Relaxed structures: In0.625Al0.25Ga0.125As0.0625P0.9375/In0.25Al0.625Ga0.125As0.3125P0.6875 on GaAs(110)

Each layer is strained to the substrate's lattice, and an alloy is one quasirandom cell.

Bulk In0.625Al0.25Ga0.125As0.0625P0.9375, strained in its (110) plane (4 Al, 1 As, 2 Ga, 10 In and 15 P atoms), relaxed in r2SCAN+rVV10:
32
Lattice="7.9917 0 0 0 11.302 0 0 0 8.1851" pbc="T T T"
P 2.099 4.254 0.911
P 5.987 9.782 0.911
P 5.895 4.375 1.025
In 0.032 5.703 0.985
Al 3.964 5.699 0.993
P 2.013 9.674 1.022
In 0.038 11.262 0.987
In 3.965 11.254 0.987
Ga 2.037 8.385 3.024
P 4.002 1.361 3.059
P 7.986 1.415 3.059
In 2.029 2.897 3.069
In 5.962 2.906 3.064
P 3.895 6.932 3.065
P 0.096 7.101 3.062
In 5.951 8.438 3.071
P 5.896 4.375 5.114
As 2.009 9.67 5.113
In 0.002 11.301 5.149
P 2.095 4.254 5.226
In 0.037 5.718 5.153
Ga 3.957 5.706 5.15
P 5.987 9.783 5.23
In 3.998 11.293 5.151
P 0.102 1.531 7.169
P 3.892 1.477 7.171
Al 2.03 2.889 7.163
In 5.962 2.908 7.168
P 3.998 7.044 7.171
P 7.982 7.22 7.169
Al 2.03 8.395 7.204
Al 5.956 8.436 7.163

Bulk In0.25Al0.625Ga0.125As0.3125P0.6875, strained in its (110) plane (10 Al, 5 As, 2 Ga, 4 In and 11 P atoms), relaxed in r2SCAN+rVV10:
32
Lattice="7.9917 0 0 0 11.302 0 0 0 7.9346" pbc="T T T"
In 0.056 0.009 1.011
P 2.09 4.16 0.999
In 0.014 5.626 1.05
Al 3.975 5.641 1.01
P 1.996 9.688 1.009
As 6 9.715 1.006
P 5.89 4.242 1.103
In 3.946 11.28 1.068
Al 2.014 2.859 3.014
Al 5.976 2.859 3.018
P 3.972 7.029 2.983
Al 2.005 8.401 2.979
Al 5.981 8.372 3.027
P 0.004 1.537 3.06
P 3.992 1.524 3.078
P 0.015 7.118 3.084
P 5.99 4.371 4.846
Al 3.982 0.029 4.892
Ga 0.027 0.061 4.941
P 1.999 4.286 4.939
Al 0.02 5.632 4.9
Al 3.973 5.659 4.942
As 2.014 9.889 4.93
As 5.986 9.922 4.947
As 0.005 7.094 6.839
As 3.9 1.424 6.856
P 0.105 1.454 6.861
Ga 1.978 2.901 6.894
In 6.022 2.896 6.904
P 3.986 7.002 6.935
Al 2.056 8.439 6.935
Al 5.932 8.41 6.895

A superlattice of the two layers (28 Al, 12 As, 8 Ga, 28 In and 52 P atoms), relaxed in r2SCAN:
128
Lattice="7.9917 0 0 0 11.302 0 0 0 32.2394" pbc="T T T"
P 2.092 4.229 0.894
P 5.995 9.758 0.938
P 5.89 4.354 1.011
In 0.031 5.681 0.995
Al 3.957 5.686 0.986
In 0.042 11.245 0.978
In 3.965 11.223 1.008
P 2.007 9.649 1.052
P 7.983 1.4 3.049
Ga 2.034 8.35 3.039
P 4.001 1.339 3.071
In 2.029 2.876 3.059
In 5.957 2.89 3.057
P 3.892 6.897 3.072
P 0.093 7.071 3.074
In 5.949 8.406 3.087
P 5.894 4.347 5.119
As 2.008 9.645 5.122
In 0.003 11.279 5.143
P 2.094 4.224 5.227
In 0.036 5.687 5.164
Ga 3.954 5.677 5.158
P 5.986 9.76 5.238
In 3.995 11.269 5.162
P 0.101 1.506 7.169
P 3.889 1.452 7.182
Al 2.029 2.865 7.169
In 5.961 2.881 7.173
P 3.997 7.018 7.177
P 7.98 7.191 7.179
Al 2.028 8.368 7.211
Al 5.956 8.411 7.169
P 2.099 4.225 9.108
P 5.986 9.757 9.101
P 5.892 4.344 9.22
In 0.03 5.673 9.179
Al 3.963 5.671 9.182
P 2.011 9.65 9.21
In 0.036 11.238 9.174
In 3.964 11.23 9.183
P 3.894 6.906 11.25
Ga 2.033 8.355 11.207
P 4.002 1.33 11.262
P 7.984 1.384 11.254
In 2.027 2.866 11.27
In 5.961 2.879 11.264
P 0.094 7.071 11.256
In 5.951 8.412 11.258
P 5.895 4.355 13.313
In 0.042 5.69 13.35
Ga 3.951 5.68 13.334
As 2.007 9.632 13.298
In 0.006 11.27 13.347
P 2.096 4.226 13.429
P 5.987 9.75 13.42
In 3.992 11.261 13.356
P 0.103 1.532 15.346
Al 5.958 8.374 15.329
P 3.888 1.463 15.364
Al 2.034 2.886 15.385
In 5.957 2.893 15.368
P 3.993 6.988 15.363
P 7.989 7.159 15.39
Al 2.029 8.366 15.39
P 2.002 9.715 17.348
As 5.992 9.738 17.348
In 0.052 0.028 17.389
In 3.948 0.012 17.417
P 2.099 4.189 17.389
In 0.014 5.648 17.408
Al 3.984 5.653 17.386
P 5.893 4.263 17.486
P 3.976 7.062 19.343
Al 2.008 8.434 19.329
P 3.992 1.547 19.441
P 0.007 1.558 19.439
Al 2.014 2.885 19.397
Al 5.98 2.881 19.398
P 0.018 7.146 19.441
Al 5.984 8.402 19.382
P 5.993 4.401 21.215
Ga 0.031 0.083 21.314
Al 3.982 0.05 21.252
P 2.001 4.317 21.31
Al 0.022 5.663 21.261
Al 3.975 5.69 21.303
As 2.017 9.91 21.291
As 5.987 9.945 21.307
As 3.9 1.446 23.215
P 0.108 1.478 23.23
As 0.007 7.124 23.199
Ga 1.981 2.927 23.26
In 6.022 2.919 23.269
P 3.987 7.028 23.299
Al 5.932 8.435 23.257
Al 2.058 8.464 23.301
In 0.056 0.031 25.314
P 2.093 4.19 25.295
In 0.015 5.655 25.341
Al 3.977 5.668 25.31
P 1.998 9.712 25.313
As 6 9.736 25.306
In 3.948 0.003 25.364
P 5.891 4.271 25.397
Al 2.014 2.889 27.304
Al 5.976 2.888 27.31
P 3.974 7.054 27.286
Al 2.007 8.427 27.285
Al 5.982 8.396 27.332
P 0.006 1.567 27.356
P 3.991 1.554 27.369
P 0.016 7.144 27.376
P 5.991 4.395 29.137
Ga 0.026 0.089 29.236
Al 3.983 0.059 29.181
P 1.998 4.317 29.223
Al 0.016 5.661 29.19
Al 3.978 5.689 29.247
As 2.017 9.921 29.239
As 5.984 9.952 29.247
As 7.99 7.154 31.106
As 3.9 1.442 31.151
P 0.106 1.459 31.168
Ga 1.974 2.911 31.162
In 6.026 2.911 31.191
P 3.992 7.057 31.234
Al 2.056 8.463 31.244
Al 5.932 8.468 31.218
